Relaxed structures from a DFT study of these cases:
- a layer of atomic N on the Ni/Si-terminated NiSi(111) surface; axes b < a < c, 10.4 N atoms/nm²
- subsurface interstitial N under the Ni/Si-terminated NiSi(111) surface; axes b < a < c
- inward diffusion of N at the Ni/Si-terminated NiSi(111) surface; axes b < a < c
- outward diffusion of N at the Ni/Si-terminated NiSi(111) surface; axes b < a < c
- the transition state for diffusion of N into the Ni/Si-terminated NiSi(111) surface; axes b < a < c

They can include metastable forms, forms that only their symmetry keeps from distorting, and reference structures, such as a clean host or a free molecule. Many lattices were held, and may come from another functional. Learned potentials proposed many of the starting structures, and made any amorphous part.

A slab (8 N, 36 Ni and 40 Si atoms), relaxed in rev-vdW-DF2 with the first 26 atoms held:
84
Lattice="10.154 0 0 -0.47 7.5943 0 0 0 24.3" pbc="T T F"
Si 8.977 0.833 5.5
Si 3.665 4.63 5.5
Ni 1.128 0.699 5.714
Ni 5.97 4.496 5.714
Si 5.958 2.223 5.849
Si 0.646 6.02 5.849
Si 3.379 1.497 5.925
Si 8.221 5.294 5.925
Ni 8.209 3.022 6.06
Ni 2.897 6.819 6.06
Si 0.36 2.887 6.274
Si 5.202 6.684 6.274
Ni 7.278 0.711 7.01
Ni 1.966 4.508 7.01
Ni 4.285 3.147 7.279
Ni 9.127 6.944 7.279
Si 1.049 0.97 8.015
Si 5.891 4.768 8.015
Ni 3.354 0.836 8.229
Ni 8.196 4.633 8.229
Si 5.605 1.635 8.44
Si 8.184 2.361 8.365
Si 0.293 5.432 8.44
Si 2.872 6.158 8.365
Ni 0.281 3.159 8.575
Ni 5.123 6.956 8.575
Si 2.586 3.031 8.759
Si 7.439 6.835 8.768
Ni 9.507 0.88 9.638
Ni 4.199 4.655 9.554
Ni 6.51 3.275 9.811
Ni 1.16 7.084 9.821
Si 3.192 1.133 10.511
Si 8.123 4.945 10.526
Ni 5.454 1.006 10.638
Ni 0.284 4.843 10.772
Si 5.078 6.335 10.839
Si 0.211 2.57 10.945
Si 7.843 1.872 11.041
Si 2.516 5.595 11.005
Ni 7.299 7.094 11.049
Ni 2.484 3.323 11.053
Si 4.786 3.163 11.31
Si 9.614 6.958 11.449
Ni 6.375 4.802 11.946
Ni 1.526 0.996 12.021
Ni 3.467 7.272 12.295
Ni 8.792 3.592 12.36
N 7.313 1.116 12.624
Si 5.556 1.29 13.006
Si 0.386 5.077 13.096
Si 2.607 2.669 13.291
Ni 2.689 4.999 13.382
Si 4.889 5.77 13.383
Si 0.021 1.998 13.508
Ni 4.866 3.442 13.623
Si 7.379 7.224 13.581
Si 1.817 7.161 13.824
Ni 9.684 7.212 13.838
Si 7.093 4.028 13.906
Ni 8.088 2.002 14.434
Ni 3.854 1.197 14.471
Ni 1.132 3.534 14.742
Ni 9.04 4.751 14.679
Ni 5.416 7.359 14.806
Ni 0.151 1.372 15.69
Ni 4.734 5 15.664
Si 5.294 2.8 15.877
Si 2.441 5.191 15.865
Ni 1.445 7.271 16.062
N 6.87 2.134 16.213
Ni 7.155 4.207 16.218
Si 2.273 2.068 16.279
Si 9.422 6.614 16.388
Si 4.014 0.102 16.535
Si 6.568 6.258 16.514
N 4.018 1.897 16.726
N 9.039 4.911 16.684
Si 8.276 1.389 16.783
Si -0.064 3.572 16.792
N 1.716 3.771 16.766
N 4.948 6.769 16.751
N 7.862 7.269 17.043
N 9.522 2.199 17.572

A slab (8 N, 36 Ni and 40 Si atoms), relaxed in rev-vdW-DF2 with the first 26 atoms held:
84
Lattice="10.154 0 0 -0.47 7.5943 0 0 0 24.3" pbc="T T F"
Si 8.977 0.833 5.5
Si 3.665 4.63 5.5
Ni 1.128 0.699 5.714
Ni 5.97 4.496 5.714
Si 5.958 2.223 5.849
Si 0.646 6.02 5.849
Si 3.379 1.497 5.925
Si 8.221 5.294 5.925
Ni 8.209 3.022 6.06
Ni 2.897 6.819 6.06
Si 0.36 2.887 6.274
Si 5.202 6.684 6.274
Ni 7.278 0.711 7.01
Ni 1.966 4.508 7.01
Ni 4.285 3.147 7.279
Ni 9.127 6.944 7.279
Si 1.049 0.97 8.015
Si 5.891 4.768 8.015
Ni 3.354 0.836 8.229
Ni 8.196 4.633 8.229
Si 5.605 1.635 8.44
Si 8.184 2.361 8.365
Si 0.293 5.432 8.44
Si 2.872 6.158 8.365
Ni 0.281 3.159 8.575
Ni 5.123 6.956 8.575
Si 7.427 6.807 8.722
Si 2.589 3.027 8.77
Ni 9.507 0.87 9.567
Ni 4.186 4.661 9.56
Ni 6.495 3.307 9.83
Ni 1.164 7.083 9.813
Si 3.254 1.132 10.516
Si 8.073 4.946 10.512
Ni 0.216 4.82 10.747
Ni 5.561 1.036 10.797
Si 0.189 2.562 10.884
Si 5.039 6.362 10.875
Si 7.793 1.769 11.011
Si 2.473 5.571 10.992
Ni 7.296 7.106 10.97
Ni 2.485 3.313 11.079
Si 4.793 3.202 11.344
Si 9.575 6.987 11.389
Ni 1.498 0.992 11.95
Ni 6.375 4.941 12.048
Ni 8.62 3.467 12.298
Ni 3.372 7.243 12.305
Si 0.119 5.073 13.04
Si 5.41 1.256 13.121
Si 9.979 1.817 13.344
Ni 2.446 4.906 13.349
Si 7.358 6.804 13.289
Si 2.301 2.647 13.355
Si 4.636 5.626 13.403
Ni 4.578 3.345 13.673
Si 1.669 7.095 13.756
Ni 9.564 7.172 13.8
N 6.806 0.529 13.937
Si 6.788 3.763 13.926
Ni 8.005 1.97 14.369
Ni 3.536 1.184 14.484
Ni 8.552 4.986 14.527
Ni 0.595 3.504 14.61
Ni 4.927 7.23 14.913
Ni 9.954 1.278 15.676
Ni 4.33 4.915 15.669
Si 2.067 5.11 15.812
Ni 1.054 7.183 15.924
Si 1.838 2.026 16.202
Si 4.772 2.785 16.189
Ni 6.803 4.158 16.228
Si 8.962 6.66 16.311
Si 6.131 6.204 16.543
Si 3.561 0.056 16.569
N 1.252 3.728 16.633
N 8.618 4.96 16.618
Si 7.723 1.461 16.697
Si 9.629 3.592 16.653
N 6.248 2.246 16.808
N 4.469 6.659 16.783
N 3.464 1.821 16.914
N 7.396 7.318 16.923
N 9.114 2.171 17.37

A slab (8 N, 36 Ni and 40 Si atoms), relaxed in rev-vdW-DF2 with the first 26 atoms held:
84
Lattice="10.154 0 0 -0.47 7.5943 0 0 0 24.3" pbc="T T F"
Si 8.977 0.833 5.5
Si 3.665 4.63 5.5
Ni 1.128 0.699 5.714
Ni 5.97 4.496 5.714
Si 5.958 2.223 5.849
Si 0.646 6.02 5.849
Si 3.379 1.497 5.925
Si 8.221 5.294 5.925
Ni 8.209 3.022 6.06
Ni 2.897 6.819 6.06
Si 0.36 2.887 6.274
Si 5.202 6.684 6.274
Ni 7.278 0.711 7.01
Ni 1.966 4.508 7.01
Ni 4.285 3.147 7.279
Ni 9.127 6.944 7.279
Si 1.049 0.97 8.015
Si 5.891 4.768 8.015
Ni 3.354 0.836 8.229
Ni 8.196 4.633 8.229
Si 5.605 1.635 8.44
Si 8.184 2.361 8.365
Si 0.293 5.432 8.44
Si 2.872 6.158 8.365
Ni 0.281 3.159 8.575
Ni 5.123 6.956 8.575
Si 2.584 3.023 8.767
Si 7.439 6.84 8.762
Ni 4.193 4.642 9.544
Ni 9.514 0.907 9.636
Ni 6.502 3.271 9.797
Ni 1.156 7.084 9.824
Si 3.191 1.12 10.516
Si 8.107 4.979 10.541
Ni 5.434 0.984 10.626
Ni 0.273 4.853 10.775
Si 5.089 6.293 10.844
Si 7.897 1.97 11.023
Si 0.225 2.587 10.963
Si 2.518 5.589 11.003
Ni 7.261 7.126 11.005
Ni 2.493 3.318 11.07
Si 4.785 3.142 11.327
Si 9.597 6.987 11.434
Ni 6.372 4.731 11.933
Ni 1.54 1.01 12.042
Ni 3.502 7.257 12.287
N 7.29 1.001 12.386
Ni 8.813 3.637 12.43
Si 5.602 1.268 13.007
Si 0.404 5.126 13.087
Si 2.622 2.686 13.331
Ni 2.724 4.996 13.374
Si 4.947 5.767 13.373
Si 0.028 2.004 13.517
Ni 4.92 3.4 13.667
Si 7.983 0.191 13.848
Si 1.866 7.157 13.82
Ni -0.411 7.266 13.791
Si 7.103 4.179 13.958
Ni 3.855 1.199 14.489
Ni 1.083 3.596 14.728
Ni 9.064 4.988 14.725
Ni 8.345 2.445 14.78
Ni 5.463 7.419 14.779
Ni 4.857 5.041 15.642
Ni 0.275 1.409 15.749
Si 2.559 5.232 15.837
Si 5.389 2.856 15.973
Ni 1.571 7.333 16.059
Si 2.413 2.117 16.271
Ni 7.271 4.333 16.276
N 6.995 2.334 16.431
Si 6.704 6.402 16.426
Si 9.554 6.698 16.465
Si 4.124 0.166 16.585
N 1.817 3.813 16.712
N 5.056 6.81 16.71
N 4.131 1.949 16.849
Si 0.041 3.624 16.849
N 9.189 5 16.756
Si 8.393 1.508 16.942
N 7.978 7.376 17.085
N 9.68 2.274 17.711
